Relaxed structures: P6/mmm YSi2(10-10) on Fm-3m Ba2MgWO6(100)

2 cells of YSi2(10-10) on 1 of Ba2MgWO6(100), with [1-21-3] along [011]; the film is strained by +1.6% and −0.7% in the plane and +0.1% along its normal. The learned potential PET-MAD placed the film on the substrate, for up to three pairs of terminations. DFT then relaxed up to 6 Å on each side of the interface, with the rest of the substrate held and the rest of the film rigid, and the same atoms of each slab alone.

The interface (10 Ba, 5 Mg, 30 O, 16 Si, 5 W and 8 Y atoms), relaxed in r2SCAN+rVV10:
74
Lattice="5.7104 0 0 0 5.7104 0 0 0 46.08" pbc="T T F"
O 5.702 5.709 6.566
Ba 0.002 2.854 6.749
Ba 2.865 0.004 6.75
O 2.856 2.852 6.778
Mg 0 0 8.61
O 1.496 1.495 8.704
O 4.215 1.493 8.705
W 2.856 2.856 8.709
O 1.496 4.214 8.702
O 4.217 4.213 8.702
O 2.856 2.855 10.641
Ba 2.857 0.002 10.737
Ba 0 2.856 10.737
O 0.001 5.708 10.829
W 0 0 12.751
O 1.365 1.365 12.751
O 4.346 1.365 12.751
Mg 2.855 2.855 12.751
O 1.365 4.346 12.751
O 4.346 4.346 12.751
O 0 0 14.681
Ba 2.855 0 14.77
Ba 0 2.855 14.77
O 2.855 2.855 14.859
Mg 0 0 16.789
O 1.49 1.49 16.789
O 4.22 1.49 16.789
W 2.855 2.855 16.789
O 1.49 4.22 16.789
O 4.22 4.22 16.789
O 2.855 2.855 18.719
Ba 2.855 0 18.808
Ba 0 2.855 18.808
O 0 0 18.897
W 0 0.001 20.817
O 1.363 1.363 20.842
O 4.349 1.363 20.824
O 1.363 4.349 20.825
O 4.348 4.348 20.843
Mg 2.856 2.856 20.863
O 0.001 0.001 22.751
Ba 2.856 0.001 22.875
Ba 0.001 2.857 22.875
O 2.856 2.856 23.001
Mg 0.001 0.002 24.744
O 4.294 1.42 24.764
O 1.419 4.295 24.764
O 1.505 1.507 25.04
W 2.856 2.857 24.982
O 4.207 4.208 25.04
Si 4.285 1.428 26.559
Si 1.426 4.286 26.559
Y 1.415 1.416 27.569
Y 4.299 4.301 27.569
Si 4.265 1.455 28.985
Si 1.449 4.272 28.985
Si 5.709 0.005 30.11
Si 2.854 2.861 30.192
Y 2.853 0.008 31.395
Y 5.709 2.864 31.395
Si 5.708 0.01 32.494
Si 2.853 2.865 32.494
Si 4.279 1.437 33.676
Si 1.424 4.293 33.676
Y 1.424 1.437 34.783
Y 4.279 4.292 34.783
Si 4.281 1.436 35.986
Si 1.426 4.291 35.986
Si 0.007 0.017 37.191
Si 2.863 2.872 37.191
Y 2.853 0.018 38.377
Y 5.709 2.873 38.377
Si 5.703 0.019 39.465
Si 2.848 2.874 39.465

The strained slab of P6/mmm YSi2(10-10) alone (16 Si and 8 Y atoms), relaxed in r2SCAN+rVV10:
24
Lattice="5.7104 0 0 0 5.7104 0 0 0 25.92" pbc="T T F"
Si 4.297 1.46 6.624
Si 1.442 4.315 6.624
Y 1.442 1.46 7.755
Y 4.298 4.315 7.755
Si 4.298 1.46 8.889
Si 1.443 4.316 8.889
Si 0.013 0.031 10.077
Si 2.868 2.886 10.077
Y 2.869 0.031 11.285
Y 0.014 2.886 11.285
Si 0.015 0.031 12.369
Si 2.87 2.886 12.369
Si 4.297 1.458 13.551
Si 1.442 4.314 13.551
Y 1.442 1.458 14.658
Y 4.297 4.313 14.658
Si 4.298 1.457 15.862
Si 1.443 4.312 15.862
Si 0.025 0.037 17.066
Si 2.88 2.893 17.066
Y 2.871 0.039 18.253
Y 0.016 2.894 18.253
Si 0.01 0.04 19.34
Si 2.865 2.895 19.34

The interface (10 Ba, 5 Mg, 30 O, 16 Si, 5 W and 8 Y atoms), relaxed in r2SCAN+rVV10:
74
Lattice="5.7104 0 0 0 5.7104 0 0 0 48" pbc="T T F"
O 1.333 1.329 7.3
O 4.382 1.331 7.307
Mg 2.857 2.856 7.318
O 1.334 4.377 7.305
O 4.381 4.378 7.304
W 0.002 5.709 7.481
Ba 2.858 0.002 9.26
Ba 0.002 2.855 9.262
O 0.004 5.709 9.311
O 2.855 2.853 9.403
O 1.493 1.492 11.344
O 4.216 1.49 11.345
W 2.855 2.855 11.338
O 1.493 4.217 11.344
O 4.219 4.215 11.343
Mg 5.71 5.71 11.393
O 2.855 2.855 13.274
Ba 2.855 0 13.362
Ba 0 2.855 13.362
O 0 0 13.451
W 0 0 15.381
O 1.365 1.365 15.381
O 4.346 1.365 15.381
Mg 2.855 2.855 15.381
O 1.365 4.346 15.381
O 4.346 4.346 15.381
O 0 0 17.311
Ba 2.855 0 17.4
Ba 0 2.855 17.4
O 2.855 2.855 17.489
Mg 0 0 19.419
O 1.49 1.49 19.419
O 4.22 1.49 19.419
W 2.855 2.855 19.419
O 1.49 4.22 19.419
O 4.22 4.22 19.419
O 2.855 2.855 21.347
Ba 2.856 0 21.438
Ba 0 2.856 21.438
O 0.001 0.001 21.525
W 0.001 0.001 23.467
O 1.374 1.373 23.478
O 4.339 1.374 23.479
Mg 2.856 2.856 23.466
O 1.374 4.338 23.48
O 4.339 4.338 23.476
O 5.71 0 25.335
Ba 2.857 0.001 25.497
Ba 0.002 2.857 25.497
O 2.858 2.857 25.767
Si 2.86 2.857 27.522
Si 0.011 0.007 28.041
Y 2.868 0.007 29.212
Y 0.012 2.863 29.212
Si 2.868 2.863 30.078
Si 0.013 0.008 30.343
Si 4.248 1.483 31.435
Si 1.488 4.242 31.435
Y 1.435 1.43 32.63
Y 4.3 4.295 32.63
Si 4.295 1.435 33.747
Si 1.44 4.29 33.747
Si 0.012 0.007 34.929
Si 2.867 2.863 34.929
Y 2.867 0.007 36.036
Y 0.012 2.862 36.036
Si 0.013 0.006 37.24
Si 2.868 2.861 37.24
Si 4.305 1.442 38.445
Si 1.45 4.297 38.445
Y 1.441 1.443 39.631
Y 4.296 4.298 39.631
Si 4.29 1.444 40.718
Si 1.435 4.299 40.718

The interface (10 Ba, 5 Mg, 30 O, 16 Si, 5 W and 8 Y atoms), relaxed in r2SCAN+rVV10:
74
Lattice="5.7104 0 0 0 5.7104 0 0 0 48" pbc="T T F"
O 2.858 2.857 6.512
Ba 5.708 2.857 6.647
W 2.856 2.855 8.338
O 1.432 1.504 8.402
O 4.282 1.503 8.404
O 1.432 4.206 8.404
O 4.281 4.206 8.403
Mg 0.001 0 8.632
O 2.857 2.855 10.326
Ba 2.855 0 10.401
Ba 0 2.856 10.488
O 0 5.708 10.592
W 0 0 12.507
O 1.365 1.365 12.507
O 4.346 1.365 12.507
Mg 2.855 2.855 12.507
O 1.365 4.346 12.507
O 4.346 4.346 12.507
O 0 0 14.437
Ba 2.855 0 14.526
Ba 0 2.855 14.526
O 2.855 2.855 14.614
Mg 0 0 16.545
O 1.49 1.49 16.545
O 4.22 1.49 16.545
W 2.855 2.855 16.545
O 1.49 4.22 16.545
O 4.22 4.22 16.545
O 2.855 2.855 18.475
Ba 2.855 0 18.564
Ba 0 2.855 18.564
O 0 0 18.652
W 0 0 20.582
O 1.365 1.365 20.582
O 4.346 1.365 20.582
Mg 2.855 2.855 20.582
O 1.365 4.346 20.582
O 4.346 4.346 20.582
O 0 5.71 22.508
Ba 0.001 2.854 22.598
O 2.856 2.854 22.736
Ba 2.856 5.71 22.689
Mg 0.001 5.709 24.502
O 1.463 1.51 24.646
O 4.25 1.511 24.65
O 4.25 4.197 24.647
W 2.857 2.854 24.65
O 1.462 4.196 24.651
Ba 0.002 2.852 26.505
O 2.857 2.852 26.636
Si 2.859 2.843 28.364
Si 0.01 5.7 28.678
Y 2.866 5.699 29.795
Y 0.011 2.843 29.976
Si 2.867 2.844 30.852
Si 0.011 5.699 30.961
Si 4.251 1.422 32.127
Si 1.479 4.262 32.127
Y 1.428 1.412 33.32
Y 4.304 4.272 33.32
Si 4.294 1.414 34.435
Si 1.439 4.269 34.435
Si 2.866 2.841 35.616
Si 0.011 5.697 35.616
Y 0.011 2.841 36.724
Y 2.866 5.696 36.724
Si 2.867 2.84 37.927
Si 0.012 5.695 37.927
Si 4.304 1.421 39.132
Si 1.449 4.276 39.132
Y 1.44 1.422 40.318
Y 4.295 4.277 40.318
Si 4.289 1.423 41.405
Si 1.434 4.278 41.405
